Relaxed surfaces of Pd8Ga2Te (Imma)

Miller indices refer to the conventional cell with roughly a = 5.6 Å, b = 22.1 Å, c = 5.6 Å. A slab's termination, or an adsorbate's site, needn't be the most stable one. Unless it was free, the lattice is the bulk crystal's, which may come from another functional.

A (010) slab (8 Ga, 32 Pd and 4 Te atoms), relaxed in RPBE:
44
Lattice="5.8144 0 0 0 11.4986 0 0 0 25.3559" pbc="T T F"
Te 2.647 0 7.371
Te 2.647 5.749 7.371
Pd 4.344 1.475 8.769
Pd 4.344 4.274 8.769
Pd 4.344 7.225 8.769
Pd 4.344 10.023 8.769
Pd 1.379 1.461 9.185
Pd 1.379 4.289 9.185
Pd 1.379 7.21 9.185
Pd 1.379 10.038 9.185
Ga 2.971 2.875 10.714
Ga 2.971 8.624 10.714
Pd 3.234 0 10.813
Ga 5.74 0 10.781
Pd 3.234 5.749 10.813
Ga 5.74 5.749 10.781
Pd 5.499 2.875 10.878
Pd 5.499 8.624 10.878
Pd 1.483 1.423 12.395
Pd 1.483 4.327 12.395
Pd 1.483 7.172 12.395
Pd 1.483 10.076 12.395
Pd 4.331 1.423 12.961
Pd 4.331 4.327 12.961
Pd 4.331 7.172 12.961
Pd 4.331 10.076 12.961
Pd 2.58 0 14.543
Pd 0.315 2.875 14.478
Pd 2.58 5.749 14.543
Pd 0.315 8.624 14.478
Ga 0.075 0 14.575
Ga 2.843 2.875 14.642
Ga 0.075 5.749 14.575
Ga 2.843 8.624 14.642
Pd 4.435 1.461 16.171
Pd 4.435 4.289 16.171
Pd 4.435 7.21 16.171
Pd 4.435 10.038 16.171
Pd 1.47 1.475 16.587
Pd 1.47 4.274 16.587
Pd 1.47 7.225 16.587
Pd 1.47 10.023 16.587
Te 3.168 0 17.985
Te 3.168 5.749 17.985

A (010) slab with H added as an adsorbate (16 Ga, 1 H, 64 Pd and 8 Te atoms), relaxed in RPBE with the first 44 atoms held:
89
Lattice="-11.6287 0 0 -5.8144 -11.4986 0 0 0 25.3559" pbc="T T F"
Te -8.982 -5.749 6.121
Te -3.168 -5.749 6.121
Te -8.982 0 6.121
Te -3.168 0 6.121
Pd -13.099 -10.023 7.519
Pd -7.285 -10.023 7.519
Pd -13.099 -7.225 7.519
Pd -7.285 -7.225 7.519
Pd -13.099 -4.274 7.519
Pd -7.285 -4.274 7.519
Pd -7.285 -1.475 7.519
Pd -1.47 -1.475 7.519
Pd -16.064 -10.038 7.935
Pd -10.25 -10.038 7.935
Pd -10.25 -7.21 7.935
Pd -4.435 -7.21 7.935
Pd -10.25 -4.289 7.935
Pd -4.435 -4.289 7.935
Pd -10.25 -1.461 7.935
Pd -4.435 -1.461 7.935
Ga -14.472 -8.624 9.464
Ga -8.657 -8.624 9.464
Ga -11.704 -5.749 9.531
Ga -5.889 -5.749 9.531
Ga -8.657 -2.875 9.464
Ga -2.843 -2.875 9.464
Ga -5.889 0 9.531
Ga -0.075 0 9.531
Pd -11.944 -8.624 9.628
Pd -6.13 -8.624 9.628
Pd -14.209 -5.749 9.563
Pd -8.395 -5.749 9.563
Pd -11.944 -2.875 9.628
Pd -6.13 -2.875 9.628
Pd -8.395 0 9.563
Pd -2.58 0 9.563
Pd -15.96 -10.076 11.145
Pd -10.146 -10.076 11.145
Pd -10.146 -7.172 11.145
Pd -4.331 -7.172 11.145
Pd -10.146 -4.327 11.145
Pd -4.331 -4.327 11.145
Pd -10.146 -1.423 11.145
Pd -4.331 -1.423 11.145
Pd -13.115 -10.077 11.718
Pd -7.315 -10.083 11.699
Pd -13.129 -7.165 11.699
Pd -7.3 -7.171 11.718
Pd -13.097 -4.318 11.675
Pd -7.289 -4.328 11.719
Pd -7.289 -1.421 11.719
Pd -1.468 -1.431 11.675
Pd -5.516 -8.658 13.207
Pd -11.33 -8.59 13.207
Pd -5.459 -2.875 13.229
Ga -11.592 -5.73 13.338
Pd -9.077 -5.742 13.287
Ga -5.702 -5.747 13.3
Pd -3.187 -5.688 13.307
Pd -11.35 -2.875 13.275
Pd -3.187 -0.061 13.307
Ga -11.592 -0.02 13.338
Pd -9.077 -0.007 13.287
Ga -5.702 -0.003 13.3
Ga -14.617 -8.614 13.373
Ga -8.803 -8.634 13.373
Ga -8.807 -2.875 13.36
Ga -2.911 -2.875 13.432
Pd -13.014 -10.037 14.866
Pd -7.212 -10.039 14.928
Pd -13.026 -7.208 14.928
Pd -7.2 -7.211 14.866
Pd -7.195 -4.291 14.875
Pd -7.195 -1.458 14.875
Pd -12.99 -4.287 15.06
Pd -1.362 -1.462 15.06
Pd -15.98 -10.031 15.334
Pd -10.183 -10.014 15.284
Pd -10.165 -7.217 15.334
Pd -4.369 -7.234 15.284
Pd -10.152 -4.265 15.384
Pd -4.345 -4.275 15.36
H -11.582 -2.875 15.369
Pd -10.152 -1.484 15.384
Pd -4.345 -1.475 15.36
Te -14.242 -11.485 16.709
Te -8.427 -5.763 16.709
Te -8.527 -11.431 16.764
Te -14.341 -5.817 16.764

A (010) slab with S added as an adsorbate (16 Ga, 64 Pd, 1 S and 8 Te atoms), relaxed in RPBE with the first 44 atoms held:
89
Lattice="-11.6287 0 0 -5.8144 -11.4986 0 0 0 25.3559" pbc="T T F"
Te -8.982 -5.749 6.121
Te -3.168 -5.749 6.121
Te -8.982 0 6.121
Te -3.168 0 6.121
Pd -13.099 -10.023 7.519
Pd -7.285 -10.023 7.519
Pd -13.099 -7.225 7.519
Pd -7.285 -7.225 7.519
Pd -13.099 -4.274 7.519
Pd -7.285 -4.274 7.519
Pd -7.285 -1.475 7.519
Pd -1.47 -1.475 7.519
Pd -16.064 -10.038 7.935
Pd -10.25 -10.038 7.935
Pd -10.25 -7.21 7.935
Pd -4.435 -7.21 7.935
Pd -10.25 -4.289 7.935
Pd -4.435 -4.289 7.935
Pd -10.25 -1.461 7.935
Pd -4.435 -1.461 7.935
Ga -14.472 -8.624 9.464
Ga -8.657 -8.624 9.464
Ga -11.704 -5.749 9.531
Ga -5.889 -5.749 9.531
Ga -8.657 -2.875 9.464
Ga -2.843 -2.875 9.464
Ga -5.889 0 9.531
Ga -0.075 0 9.531
Pd -11.944 -8.624 9.628
Pd -6.13 -8.624 9.628
Pd -14.209 -5.749 9.563
Pd -8.395 -5.749 9.563
Pd -11.944 -2.875 9.628
Pd -6.13 -2.875 9.628
Pd -8.395 0 9.563
Pd -2.58 0 9.563
Pd -15.96 -10.076 11.145
Pd -10.146 -10.076 11.145
Pd -10.146 -7.172 11.145
Pd -4.331 -7.172 11.145
Pd -10.146 -4.327 11.145
Pd -4.331 -4.327 11.145
Pd -10.146 -1.423 11.145
Pd -4.331 -1.423 11.145
Pd -13.136 -10.092 11.695
Pd -7.293 -10.075 11.734
Pd -13.107 -7.173 11.734
Pd -7.321 -7.155 11.695
Pd -13.094 -4.329 11.727
Pd -7.27 -4.312 11.663
Pd -7.27 -1.437 11.663
Pd -1.465 -1.42 11.727
Pd -11.34 -8.698 13.211
Pd -5.526 -8.55 13.211
Pd -11.251 -2.875 13.248
Ga -11.493 -5.737 13.293
Pd -3.291 -5.729 13.285
Pd -8.963 -5.644 13.332
Pd -5.578 -2.875 13.304
Ga -3.016 -2.875 13.322
Pd -8.963 -0.105 13.332
Ga -11.493 -0.012 13.293
Pd -3.291 -0.021 13.285
Ga -14.627 -8.652 13.358
Ga -8.813 -8.596 13.358
Ga -5.816 -5.717 13.375
Ga -5.816 -0.032 13.375
Ga -8.697 -2.875 13.457
Pd -7.217 -10.039 14.83
Pd -13.032 -7.209 14.83
Pd -13.026 -4.296 14.859
Pd -1.397 -1.454 14.859
Pd -13.051 -10.036 14.969
Pd -7.237 -7.212 14.969
Pd -7.208 -4.297 15.189
Pd -7.208 -1.452 15.189
Pd -16.023 -10.01 15.254
Pd -10.208 -7.238 15.254
Pd -10.167 -10.037 15.351
Pd -4.353 -7.211 15.351
Pd -10.185 -4.283 15.395
Pd -4.333 -4.286 15.413
Pd -10.185 -1.466 15.395
Pd -4.333 -1.463 15.413
S -5.844 -2.875 16.56
Te -8.385 -11.452 16.721
Te -14.199 -5.796 16.721
Te -14.429 -11.36 16.823
Te -8.615 -5.888 16.823
